Relaxed structures: Fm-3m PbS(110) on Cmc21 K2Se3(100)

3 cells of PbS(110) on 1 of K2Se3(100), with [1-1-2] along [001]; the film is strained by +4.1% and +0.6% in the plane and −1.7% along its normal. The learned potential PET-MAD placed the film on the substrate, for up to three pairs of terminations. DFT then relaxed up to 6 Å on each side of the interface, with the rest of the substrate held and the rest of the film rigid, and the same atoms of each slab alone.

The interface (24 K, 33 Pb, 33 S and 36 Se atoms), relaxed in r2SCAN+rVV10:
126
Lattice="7.5783 0 0 0 10.3607 0 0 0 60.48" pbc="T T F"
Se 2.925 2.075 7.699
Se 6.711 8.286 7.703
K 5.698 0.879 9.277
K 1.901 9.483 9.284
Se 1.428 2.34 9.492
Se 5.223 8.02 9.503
K 3.895 4.424 9.707
K 0.114 5.936 9.709
Se 2.674 1.671 11.422
Se 6.479 8.693 11.423
Se 6.466 3.442 11.454
Se 2.684 6.922 11.46
K 0.018 0.86 13.338
Se 5.038 3.001 13.338
K 1.68 4.153 13.338
K 5.469 6.208 13.338
Se 1.249 7.36 13.338
K 3.807 9.501 13.338
Se 6.445 3.532 15.204
Se 2.656 6.828 15.204
Se 2.656 1.648 15.284
Se 6.445 8.713 15.284
K 5.469 1.027 17.151
Se 1.249 2.179 17.151
K 3.807 4.321 17.151
K 0.018 6.04 17.151
Se 5.038 8.181 17.151
K 1.68 9.333 17.151
Se 2.656 1.648 19.017
Se 6.445 8.713 19.017
Se 6.445 3.532 19.097
Se 2.656 6.828 19.097
K 0.018 0.86 20.964
Se 5.038 3.001 20.964
K 1.68 4.153 20.964
K 5.469 6.208 20.964
Se 1.249 7.36 20.964
K 3.807 9.501 20.964
Se 6.445 3.532 22.83
Se 2.656 6.828 22.83
Se 2.656 1.648 22.91
Se 6.445 8.713 22.91
K 5.469 1.027 24.776
Se 1.249 2.179 24.776
K 3.807 4.321 24.776
K 0.018 6.04 24.776
Se 5.038 8.181 24.776
K 1.68 9.333 24.776
Se 6.492 3.535 26.574
Se 2.677 6.841 26.646
Se 6.468 8.709 26.648
Se 2.66 1.64 26.663
Se 1.214 7.441 28.422
K 3.809 9.496 28.396
Se 5.335 2.979 28.547
K 2.192 4.179 28.754
K 0.175 0.676 28.934
K 5.619 6.248 28.908
Se 6.994 3.614 30.161
Se 2.68 6.987 30.245
S 0.696 0.264 32.098
S 3.206 3.7 32.105
S 5.782 7.256 32.084
Pb 0.398 5.69 32.247
Pb 5.418 2.148 32.28
Pb 2.922 9.138 32.369
Pb 1.774 2.127 34.016
Pb 4.309 5.545 33.99
S 6.761 3.757 34.069
S 1.799 7.324 34.114
Pb 6.803 9.05 34.059
S 4.289 0.398 34.341
S 0.662 0.3 36.311
Pb 5.469 2.152 36.308
S 3.187 3.796 36.274
S 5.746 7.19 36.268
Pb 2.971 9.092 36.336
Pb 0.44 5.604 36.365
S 4.325 0.368 38.329
Pb 1.799 2.095 38.329
S 6.851 3.822 38.329
Pb 4.325 5.549 38.329
S 1.799 7.275 38.329
Pb 6.851 9.002 38.329
S 0.536 0.368 40.394
Pb 5.588 2.095 40.394
S 3.062 3.822 40.394
Pb 0.536 5.549 40.394
S 5.588 7.275 40.394
Pb 3.062 9.002 40.394
S 4.325 0.368 42.46
Pb 1.799 2.095 42.46
S 6.851 3.822 42.46
Pb 4.325 5.549 42.46
S 1.799 7.275 42.46
Pb 6.851 9.002 42.46
S 0.536 0.368 44.526
Pb 5.588 2.095 44.526
S 3.062 3.822 44.526
Pb 0.536 5.549 44.526
S 5.588 7.275 44.526
Pb 3.062 9.002 44.526
S 4.325 0.368 46.592
Pb 1.799 2.095 46.592
S 6.851 3.822 46.592
Pb 4.325 5.549 46.592
S 1.799 7.275 46.592
Pb 6.851 9.002 46.592
S 0.708 0.269 48.567
Pb 5.463 2.165 48.589
S 3.234 3.722 48.567
Pb 0.411 5.619 48.589
S 5.76 7.176 48.567
Pb 2.937 9.072 48.589
S 4.217 0.408 50.93
Pb 1.73 2.149 50.867
S 6.743 3.861 50.93
Pb 4.256 5.603 50.867
S 1.691 7.315 50.93
Pb 6.783 9.056 50.867
S 0.62 0.338 52.675
Pb 5.301 2.258 52.734
S 3.146 3.792 52.675
Pb 0.248 5.712 52.734
S 5.672 7.245 52.675
Pb 2.775 9.165 52.734

The strained slab of Fm-3m PbS(110) alone (33 Pb and 33 S atoms), relaxed in r2SCAN+rVV10:
66
Lattice="7.5783 0 0 0 10.3607 0 0 0 33.6" pbc="T T F"
Pb 5.271 2.28 6.545
Pb 0.219 5.733 6.546
Pb 2.745 9.187 6.546
S 0.596 0.355 6.607
S 3.122 3.808 6.608
S 5.649 7.262 6.608
S 4.21 0.412 8.344
S 6.735 3.865 8.343
S 1.684 7.319 8.343
Pb 1.676 2.183 8.408
Pb 4.202 5.637 8.408
Pb 6.729 9.09 8.408
S 0.701 0.28 10.697
Pb 5.443 2.169 10.67
S 3.228 3.733 10.696
Pb 0.39 5.623 10.67
S 5.753 7.187 10.697
Pb 2.917 9.077 10.669
S 4.314 0.372 12.668
Pb 1.787 2.098 12.668
S 6.84 3.825 12.668
Pb 4.314 5.552 12.668
S 1.787 7.279 12.668
Pb 6.84 9.006 12.668
S 0.524 0.372 14.734
Pb 5.577 2.098 14.734
S 3.05 3.825 14.734
Pb 0.524 5.552 14.734
S 5.577 7.279 14.734
Pb 3.05 9.006 14.734
S 4.314 0.372 16.8
Pb 1.787 2.098 16.8
S 6.84 3.825 16.8
Pb 4.314 5.552 16.8
S 1.787 7.279 16.8
Pb 6.84 9.006 16.8
S 0.524 0.372 18.866
Pb 5.577 2.098 18.866
S 3.05 3.825 18.866
Pb 0.524 5.552 18.866
S 5.577 7.279 18.866
Pb 3.05 9.006 18.866
S 4.314 0.372 20.931
Pb 1.787 2.098 20.931
S 6.84 3.825 20.931
Pb 4.314 5.552 20.931
S 1.787 7.279 20.931
Pb 6.84 9.006 20.931
S 0.696 0.272 22.906
Pb 5.451 2.169 22.928
S 3.223 3.725 22.906
Pb 0.399 5.622 22.928
S 5.749 7.179 22.906
Pb 2.925 9.076 22.928
Pb 1.719 2.152 25.207
Pb 4.245 5.606 25.207
Pb 6.771 9.06 25.207
S 4.206 0.411 25.27
S 6.732 3.865 25.27
S 1.679 7.318 25.27
S 0.608 0.341 27.015
S 3.134 3.795 27.015
S 5.66 7.248 27.015
Pb 5.289 2.262 27.074
Pb 0.237 5.715 27.074
Pb 2.763 9.169 27.074
